Relaxed crystal structures

Lu2ZrF10 (Pmma), relaxed in r2SCAN:
{"group": "Pmma", "cell": {"a": 8.466, "b": 7.088, "c": 7.855}, "sites": [["Lu", "2e", 0.25, 0, 0.5036], ["Lu", "2f", 0.25, 0.5, 0.7744], ["Zr", "2f", 0.25, 0.5, 0.2298], ["F", "2f", 0.25, 0.5, 0.4936], ["F", "4k", 0.25, 0.3341, 0.0129], ["F", "4k", 0.25, 0.219, 0.3103], ["F", "4k", 0.25, 0.2109, 0.693], ["F", "2c", 0, 0, 0.5], ["F", "4j", 0.008, 0.5, 0.2297]]}

Lu2ZrF10 (C2/m), relaxed in r2SCAN:
{"group": "C2/m", "cell": {"a": 9.467, "b": 7.214, "c": 6.814, "beta": 101.63}, "sites": [["Lu", "4i", 0.0551, 0, 0.7656], ["Zr", "2b", 0, 0.5, 0], ["F", "4i", 0.2992, 0, 0.8381], ["F", "4i", 0.1279, 0, 0.0909], ["F", "4i", 0.1259, 0, 0.4834], ["F", "8j", 0.0517, 0.3005, 0.8164]]}

Lu2ZrF10 (P21), relaxed in r2SCAN:
{"group": "P2_1", "cell": {"a": 5.967, "b": 5.785, "c": 12.291, "beta": 99.41}, "sites": [["Lu", "2a", 0.1213, 0.25, 0.1252], ["Lu", "2a", 0.2443, 0.254, 0.4793], ["Zr", "2a", 0.6402, 0.7527, 0.1716], ["F", "2a", 0.3975, 0.9963, 0.1721], ["F", "2a", 0.379, 0.5275, 0.1644], ["F", "2a", 0.8706, 0.0108, 0.1889], ["F", "2a", 0.8657, 0.4914, 0.185], ["F", "2a", 0.2019, 0.26, 0.3079], ["F", "2a", 0.6827, 0.7421, 0.3388], ["F", "2a", 0.6246, 0.7554, 0.0087], ["F", "2a", 0.0147, 0.9831, 0.0052], ["F", "2a", 0.4551, 0.5513, 0.5032], ["F", "2a", 0.0395, 0.9596, 0.4966]]}

Lu2ZrF10 (P21), relaxed in r2SCAN:
{"group": "P2_1", "cell": {"a": 7.062, "b": 8.453, "c": 7.787, "beta": 90.07}, "sites": [["Lu", "2a", 0.0005, 0, 0.4971], ["Lu", "2a", 0.497, 0.54, 0.7726], ["Zr", "2a", 0.4964, 0.5403, 0.2293], ["F", "2a", 0.0251, 0.7503, 0.5035], ["F", "2a", 0.2151, 0.4851, 0.6894], ["F", "2a", 0.2163, 0.0139, 0.3116], ["F", "2a", 0.2218, 0.4913, 0.3116], ["F", "2a", 0.2254, 0.0164, 0.6854], ["F", "2a", 0.3286, 0.5457, 0.0116], ["F", "2a", 0.3358, 0.0502, 0.9877], ["F", "2a", 0.4872, 0.7815, 0.2162], ["F", "2a", 0.4893, 0.7972, 0.7793], ["F", "2a", 0.4914, 0.5883, 0.4917]]}

TlLuZrF10 (P21), relaxed in r2SCAN:
{"group": "P2_1", "cell": {"a": 6.922, "b": 8.237, "c": 7.803, "beta": 90.42}, "sites": [["Tl", "2a", -0.0147, 0, 0.4992], ["Lu", "2a", 0.5114, 0.539, 0.7692], ["Zr", "2a", 0.5082, 0.5407, 0.225], ["F", "2a", 0.0964, 0.7545, 0.5049], ["F", "2a", 0.2361, 0.4436, 0.6839], ["F", "2a", 0.1922, 0.0538, 0.3045], ["F", "2a", 0.2333, 0.4649, 0.3046], ["F", "2a", 0.2039, 0.0491, 0.6965], ["F", "2a", 0.3446, 0.5027, 0.006], ["F", "2a", 0.3309, 0.0921, 0.9896], ["F", "2a", 0.4289, 0.7791, 0.2162], ["F", "2a", 0.4404, 0.7952, 0.7755], ["F", "2a", 0.5026, 0.5794, 0.4885]]}

Lu3GaZr2F20 (P1), relaxed in r2SCAN:
{"group": "P1", "cell": {"a": 6.583, "b": 8.132, "c": 7.734, "alpha": 90.47, "beta": 90.17, "gamma": 90.49}, "sites": [["Ga", "1a", 0.99, 0, 0.5], ["Lu", "1a", 0.0172, 0.4984, 0.5057], ["Lu", "1a", 0.5555, 0.537, 0.7794], ["Lu", "1a", 0.4922, 0.0336, 0.2326], ["Zr", "1a", 0.5581, 0.5356, 0.2267], ["Zr", "1a", 0.4928, 0.037, 0.7675], ["F", "1a", 0.0227, 0.7659, 0.5055], ["F", "1a", 0.9645, 0.2349, 0.5021], ["F", "1a", 0.272, 0.471, 0.6697], ["F", "1a", 0.7908, 0.9755, 0.3288], ["F", "1a", 0.1854, 0.0179, 0.3246], ["F", "1a", 0.874, 0.5163, 0.7485], ["F", "1a", 0.2803, 0.484, 0.335], ["F", "1a", 0.7886, 0.9827, 0.6768], ["F", "1a", 0.1907, 0.0208, 0.6803], ["F", "1a", 0.8674, 0.5114, 0.2549], ["F", "1a", 0.3809, 0.4823, 0.0143], ["F", "1a", 0.6573, -0.0173, 0.9883], ["F", "1a", 0.32, 0.0798, 0.9866], ["F", "1a", 0.6818, 0.6476, 0.0159], ["F", "1a", 0.4662, 0.7703, 0.2738], ["F", "1a", 0.5884, 0.2725, 0.8002], ["F", "1a", 0.464, 0.7875, 0.7362], ["F", "1a", 0.5855, 0.2853, 0.2176], ["F", "1a", 0.6341, 0.5378, 0.4961], ["F", "1a", 0.4965, 0.1064, 0.5114]]}

Lu3InZr2F20 (P1), relaxed in r2SCAN:
{"group": "P1", "cell": {"a": 6.956, "b": 8.344, "c": 7.774, "alpha": 89.96, "beta": 90.27, "gamma": 90.25}, "sites": [["In", "1a", 0.99, 0, 0.5], ["Lu", "1a", 0.0118, 0.499, 0.5026], ["Lu", "1a", 0.5123, 0.5397, 0.7724], ["Lu", "1a", 0.4914, 0.0391, 0.2305], ["Zr", "1a", 0.5099, 0.5408, 0.2273], ["Zr", "1a", 0.4937, 0.0403, 0.7721], ["F", "1a", 0.0369, 0.7547, 0.5076], ["F", "1a", 0.9586, 0.2471, 0.4973], ["F", "1a", 0.2331, 0.469, 0.6838], ["F", "1a", 0.774, 0.9716, 0.3195], ["F", "1a", 0.198, 0.0233, 0.313], ["F", "1a", 0.8042, 0.521, 0.6958], ["F", "1a", 0.2343, 0.4848, 0.3122], ["F", "1a", 0.7733, 0.9848, 0.6874], ["F", "1a", 0.2071, 0.0252, 0.6883], ["F", "1a", 0.7934, 0.5209, 0.3069], ["F", "1a", 0.3425, 0.5153, 0.0089], ["F", "1a", 0.6601, 0.0152, 0.9913], ["F", "1a", 0.3272, 0.0748, 0.988], ["F", "1a", 0.6742, 0.5858, 0.0124], ["F", "1a", 0.4548, 0.7803, 0.2175], ["F", "1a", 0.5463, 0.2799, 0.7891], ["F", "1a", 0.4635, 0.796, 0.7739], ["F", "1a", 0.5364, 0.2956, 0.2201], ["F", "1a", 0.5109, 0.5875, 0.4907], ["F", "1a", 0.4973, 0.0915, 0.5108]]}

Lu3GaZr2F20 (Pmn21), relaxed in r2SCAN:
{"group": "Pmn2_1", "cell": {"a": 13.627, "b": 7.699, "c": 8.261}, "sites": [["Lu", "2a", 0, 0.0009, 0], ["Lu", "4b", 0.2401, 0.7324, 0.4533], ["Ga", "2a", 0, 0.0027, 0.4998], ["Zr", "4b", 0.2404, 0.2731, 0.452], ["F", "2a", 0, 0.0117, 0.7343], ["F", "2a", 0, 0.9973, 0.2652], ["F", "4b", 0.0961, 0.8306, 0.5045], ["F", "4b", 0.0971, 0.181, 0.4932], ["F", "4b", 0.1145, 0.1828, 0.0094], ["F", "4b", 0.1173, 0.8134, 0.0005], ["F", "4b", 0.153, 0.4902, 0.4238], ["F", "4b", 0.1734, 0.508, 0.9681], ["F", "4b", 0.2358, 0.2852, 0.698], ["F", "4b", 0.2357, 0.7008, 0.7119], ["F", "4b", 0.2422, 0.0127, 0.3864]]}

Lu3GaZr2F20 (P1), relaxed in r2SCAN:
{"group": "P1", "cell": {"a": 20.404, "b": 8.25, "c": 7.703, "alpha": 90.01, "beta": 90.11, "gamma": 90.56}, "sites": [["Ga", "1a", 0, 0, 0.5], ["Ga", "1a", 0.3257, -0.0175, 0.4992], ["Ga", "1a", 0.6652, 0.4894, 0.494], ["Lu", "1a", 0.6634, -0.0102, 0.4958], ["Lu", "1a", -0.0035, 0.4983, 0.4991], ["Lu", "1a", 0.3352, 0.4814, 0.4989], ["Lu", "1a", 0.1634, 0.0333, 0.2324], ["Lu", "1a", 0.4879, 0.0315, 0.229], ["Lu", "1a", 0.8386, 0.0404, 0.2299], ["Lu", "1a", 0.1685, 0.5348, 0.7695], ["Lu", "1a", 0.5066, 0.5319, 0.7656], ["Lu", "1a", 0.8242, 0.5406, 0.7657], ["Zr", "1a", 0.1637, 0.0354, 0.7687], ["Zr", "1a", 0.4885, 0.0332, 0.7686], ["Zr", "1a", 0.8387, 0.042, 0.7698], ["Zr", "1a", 0.1682, 0.5354, 0.2224], ["Zr", "1a", 0.5058, 0.5327, 0.2236], ["Zr", "1a", 0.8244, 0.5412, 0.2238], ["F", "1a", 0.0651, 0.0034, 0.3294], ["F", "1a", 0.0665, 0.011, 0.6756], ["F", "1a", 0.9353, 0.9898, 0.3279], ["F", "1a", 0.9346, 1.0008, 0.6785], ["F", "1a", 0.3898, -0.0111, 0.3252], ["F", "1a", 0.3916, -0.0032, 0.6773], ["F", "1a", 0.2592, 0.9674, 0.3309], ["F", "1a", 0.2592, 0.9793, 0.6756], ["F", "1a", 0.7407, -0.014, 0.3151], ["F", "1a", 0.743, -0.0057, 0.6817], ["F", "1a", 0.5856, 0.9774, 0.3157], ["F", "1a", 0.5839, 0.9858, 0.6815], ["F", "1a", 0.2217, 0.0191, 0.9886], ["F", "1a", 0.1055, 0.0449, 0.9873], ["F", "1a", 0.1662, 0.1083, 0.511], ["F", "1a", 0.1725, 0.2763, 0.8055], ["F", "1a", 0.1701, 0.2893, 0.2026], ["F", "1a", 0.5448, 0.0037, 0.9884], ["F", "1a", 0.431, 0.0694, 0.9854], ["F", "1a", 0.4894, 0.0993, 0.5086], ["F", "1a", 0.5119, 0.271, 0.7972], ["F", "1a", 0.5108, 0.2858, 0.209], ["F", "1a", 0.8968, 0.0715, 0.9875], ["F", "1a", 0.7811, 0.0224, 0.9884], ["F", "1a", 0.838, 0.1083, 0.5097], ["F", "1a", 0.8223, 0.2815, 0.7975], ["F", "1a", 0.8217, 0.2949, 0.2098], ["F", "1a", 0.0716, 0.4829, 0.6825], ["F", "1a", 0.0737, 0.4926, 0.3117], ["F", "1a", 0.921, 0.4881, 0.6821], ["F", "1a", 0.919, 0.4947, 0.3103], ["F", "1a", 0.4121, 0.4595, 0.6771], ["F", "1a", 0.4123, 0.4727, 0.3103], ["F", "1a", 0.2669, 0.4852, 0.6992], ["F", "1a", 0.2641, 0.4889, 0.2953], ["F", "1a", 0.729, 0.4833, 0.6663], ["F", "1a", 0.7293, 0.4955, 0.3153], ["F", "1a", 0.6023, 0.4857, 0.6683], ["F", "1a", 0.6012, 0.496, 0.3144], ["F", "1a", 0.1096, 0.5201, 0.0058], ["F", "1a", 0.2243, 0.5876, 0.008], ["F", "1a", 0.173, 0.5806, 0.4873], ["F", "1a", 0.1518, 0.7763, 0.2176], ["F", "1a", 0.1548, 0.7909, 0.7662], ["F", "1a", 0.4486, 0.5107, 0.0041], ["F", "1a", 0.5634, 0.5747, 0.0078], ["F", "1a", 0.5047, 0.5969, 0.4843], ["F", "1a", 0.4831, 0.7711, 0.2043], ["F", "1a", 0.4836, 0.7859, 0.7737], ["F", "1a", 0.7659, 0.5692, 0.0068], ["F", "1a", 0.8821, 0.5281, 0.0057], ["F", "1a", 0.8255, 0.6064, 0.4845], ["F", "1a", 0.8405, 0.782, 0.1993], ["F", "1a", 0.8407, 0.796, 0.7807], ["F", "1a", 0.9963, 0.2333, 0.4958], ["F", "1a", 0.001, 0.7649, 0.5083], ["F", "1a", 0.3236, 0.2168, 0.4951], ["F", "1a", 0.3323, 0.7485, 0.507], ["F", "1a", 0.6634, 0.255, 0.485], ["F", "1a", 0.6657, 0.7244, 0.4992]]}

Lu3GaZr2F20 (P1), relaxed in r2SCAN:
{"group": "P1", "cell": {"a": 5.783, "b": 5.614, "c": 12.06, "alpha": 89.81, "beta": 100.14, "gamma": 90.03}, "sites": [["Ga", "1a", 0.25, 0.252, 0.481], ["Lu", "1a", 0.7602, 0.7529, 0.5131], ["Lu", "1a", 0.1187, 0.2432, 0.1313], ["Lu", "1a", 0.8801, 0.7452, 0.8703], ["Zr", "1a", 0.634, 0.7441, 0.1659], ["Zr", "1a", 0.3598, 0.2464, 0.8194], ["F", "1a", 0.4414, 1.0395, 0.18], ["F", "1a", 0.3282, 0.5681, 0.1588], ["F", "1a", 0.9182, -0.0449, 0.1999], ["F", "1a", 0.8141, 0.436, 0.1789], ["F", "1a", 0.2022, 0.2801, 0.3248], ["F", "1a", 0.6685, 0.7123, 0.3342], ["F", "1a", 0.6147, 0.7786, 0.0007], ["F", "1a", 0.0429, 0.9659, 0.0083], ["F", "1a", 0.5591, 0.5383, 0.8096], ["F", "1a", 0.6681, 0.0719, 0.8343], ["F", "1a", 0.0741, 0.4566, 0.7957], ["F", "1a", 0.1881, 0.935, 0.8198], ["F", "1a", 0.8056, 0.7909, 0.6858], ["F", "1a", 0.3079, 0.2167, 0.6477], ["F", "1a", 0.3814, 0.2818, 0.9848], ["F", "1a", 0.9567, 0.4627, 0.992], ["F", "1a", 0.491, 0.4852, 0.5073], ["F", "1a", 0.0146, 0.0155, 0.4823], ["F", "1a", 0.4845, 0.0152, 0.4849], ["F", "1a", 0.0245, 0.4871, 0.5016]]}

Lu3GaZr2F20 (C2), relaxed in r2SCAN:
{"group": "C2", "cell": {"a": 23.745, "b": 5.645, "c": 5.802, "beta": 94.11}, "sites": [["Ga", "2b", 0, 0.745, 0.5], ["Lu", "2a", 0, 0.2466, 0], ["Lu", "4c", 0.8167, 0.2438, 0.9455], ["Zr", "4c", 0.8345, 0.7404, 0.4463], ["F", "4c", 0.8392, 0.0288, 0.6516], ["F", "4c", 0.8342, 0.562, 0.7461], ["F", "4c", 0.8486, 0.9467, 0.1754], ["F", "4c", 0.8426, 0.4318, 0.2786], ["F", "4c", 0.9102, 0.2609, 0.9562], ["F", "4c", 0.9207, 0.7391, 0.4998], ["F", "4c", 0.7521, 0.7828, 0.3919], ["F", "4c", 0.75, 0.9864, 0.9677], ["F", "4c", -0.0033, 0.9801, 0.2673], ["F", "4c", 0.9964, 0.5109, 0.2671]]}

Lu3GaZr2F20 (C2/c), relaxed in r2SCAN:
{"group": "C2/c", "cell": {"a": 23.598, "b": 5.611, "c": 11.766, "beta": 94.27}, "sites": [["Lu", "4e", 0, 0.4985, 0.25], ["Lu", "8f", 0.1848, 0.4895, 0.2773], ["Ga", "4a", 0, 0, 0], ["Zr", "8f", 0.1663, 0.0063, 0.0263], ["F", "8f", 0.0036, 0.2339, 0.6172], ["F", "8f", 0.0048, 0.2357, 0.3861], ["F", "8f", 0.0796, 0.0351, 0.0135], ["F", "8f", 0.0904, 0.4841, 0.2614], ["F", "8f", 0.1564, 0.2092, 0.6573], ["F", "8f", 0.1561, 0.2683, 0.418], ["F", "8f", 0.1635, 0.3179, 0.1115], ["F", "8f", 0.1675, 0.2048, 0.8841], ["F", "8f", 0.2393, 0.173, 0.2693], ["F", "8f", 0.2498, 0.0029, 0.5562]]}
